Relaxed surfaces of Mg3Si4O10F2 (Cc)

Miller indices refer to the conventional cell with roughly a = 5.3 Å, b = 9.1 Å, c = 18.7 Å, beta = 96.7°. A slab's termination, or an adsorbate's site, needn't be the most stable one. Unless it was free, the lattice is the bulk crystal's, which may come from another functional.

A (001) slab (4 F, 6 Mg, 20 O and 8 Si atoms), relaxed in r2SCAN+rVV10 with the first 16 atoms held:
38
Lattice="5.2562 0 0 2.6281 4.5577 0 0 0 30.0597" pbc="T T F"
F 4.647 1.432 11.392
O 2.015 2.954 11.515
O 4.65 4.472 11.515
Si 2.015 2.953 13.152
Si 4.648 4.472 13.152
O 1.848 1.433 13.675
O 3.416 3.565 13.675
O 6.041 3.854 13.689
O 1.41 0.087 16.385
O 5.101 2.223 16.37
O 2.47 2.512 16.383
Si 1.238 1.606 16.907
Si 3.871 3.124 16.907
O 1.237 1.606 18.544
O 3.87 3.122 18.545
F 3.869 0.085 18.669
O 1.526 2.1 7.16
O 4.154 2.287 7.159
O 5.63 4.473 7.162
Si 2.894 1.434 7.696
Si 5.522 2.954 7.696
O 2.894 1.435 9.333
O 5.522 2.953 9.333
F 2.895 4.473 9.459
Mg 1.154 1.441 10.425
Mg 3.771 2.953 10.426
Mg 6.387 4.465 10.422
Mg 2.104 0.092 19.634
Mg 4.744 1.604 19.638
Mg 2.128 3.117 19.635
F 5.621 3.125 20.602
O 0.365 0.084 20.726
O 2.991 1.605 20.726
Si 0.364 0.084 22.364
Si 2.992 1.604 22.364
O 1.731 0.752 22.9
O 4.359 0.936 22.899
O 2.886 3.123 22.899

A (110) slab (12 F, 18 Mg, 60 O and 24 Si atoms), relaxed in r2SCAN+rVV10 with the first 40 atoms held:
114
Lattice="5.2612 0 0 1.6527 18.6421 0 0 0 27.7304" pbc="T T F"
O 5.222 5.146 11.572
O 6.204 14.467 11.659
F 2.428 7.417 11.927
F 3.402 16.725 12.011
Mg 5.936 8.375 12.075
F 4.181 9.328 12.222
Mg 1.637 17.679 12.165
O 3.505 0.115 12.322
Si 3.505 1.733 12.575
O 1.382 11.584 12.573
Si 5.06 5.443 13.152
Si 6.034 14.751 13.241
O 4.906 2.155 13.263
O 5.061 7.061 13.403
O 6.032 16.369 13.491
O 2.275 2.11 13.553
Mg 3.307 8.136 13.588
O 3.66 4.831 13.679
O 1.551 9.215 13.744
Mg 4.281 17.449 13.659
O 4.639 14.125 13.767
O 2.526 18.523 13.829
O 1.03 4.788 13.969
Si 1.552 10.833 13.994
Si 0.875 1.499 14.079
O 2.006 14.096 14.054
Si 2.431 5.209 14.656
O 2.954 11.256 14.677
Si 3.409 14.518 14.738
O 2.433 6.827 14.909
O 5.582 11.226 14.965
O 3.408 16.136 14.988
Mg 5.939 7.905 15.06
O 4.189 8.983 15.239
Mg 1.664 17.211 15.151
F 5.161 18.169 15.308
Si 4.188 10.601 15.49
O 0.714 1.797 15.66
O 2.596 4.446 16.071
O 3.578 13.767 16.159
O 3.456 15.695 7.137
F 5.717 17.594 7.224
F 4.765 8.703 7.273
Mg 3.86 17.575 7.258
Mg 3.661 10.266 7.458
F 1.832 9.994 7.641
O 1.058 0.554 7.769
O 4.008 12.087 8.016
Si 3.356 15.438 8.69
Si 1.137 1.732 8.816
O 2.453 2.66 8.78
Mg 5.953 9.051 8.83
Mg 6.732 17.83 8.785
O 5.112 2.697 9.02
O 2.345 7.727 9.02
O 0.996 5.401 9.208
Si 2.351 6.201 9.177
O 1.984 14.747 9.236
O 3.285 17.045 9.214
O 3.661 5.366 9.437
O 4.319 10.027 9.429
O 3.789 0.507 9.516
Si 4.26 11.688 9.52
O 4.606 14.788 9.53
Si 3.727 2.096 9.632
Si 5.027 5.91 10.184
O 5.689 12.116 10.189
Si 6.028 15.142 10.202
F 1.191 0.92 10.32
O 5.023 7.495 10.365
Mg 3.331 8.798 10.512
O 6.081 16.783 10.477
O 3.055 11.992 10.597
Mg 4.394 17.834 10.591
O 1.571 9.736 10.722
Si 1.617 11.371 10.977
O 3.459 2.545 11.171
F 5.242 6.828 16.474
Mg 3.441 7.588 16.625
Mg 4.165 17.026 16.746
O 2.472 18.087 16.815
F 5.716 15.336 17.002
Si 0.855 1.074 17.111
O 4.085 10.852 17.074
F 1.666 9.208 17.381
Si 2.365 4.704 17.672
Si 3.196 14.15 17.697
O 2.257 1.448 17.799
O 2.508 6.373 17.844
O 3.101 15.736 17.81
O 4.867 1.486 18.011
O 0.807 4.55 18.068
O 5.266 17.831 18.098
O 1.796 13.527 18.248
O 4.244 8.451 18.288
Mg 0.611 6.792 18.405
O 3.501 4.008 18.529
Si 4.231 10.072 18.477
Si 5.782 14.499 18.505
Si 3.524 0.793 18.63
O 4.456 13.585 18.562
Mg 1.815 17.049 18.553
Si 1.619 9.57 19.054
O 5.589 10.498 19.236
Si 4.928 4.312 19.375
O 2.928 10.448 19.359
Mg 3.268 7.087 19.577
O 5.861 15.678 19.55
O 4.741 5.957 19.692
O 1.607 8.122 19.688
F 2.849 17.269 20.096
Mg 4.703 17.304 20.102
O 3.443 0.534 20.175
O 5.397 3.368 20.465
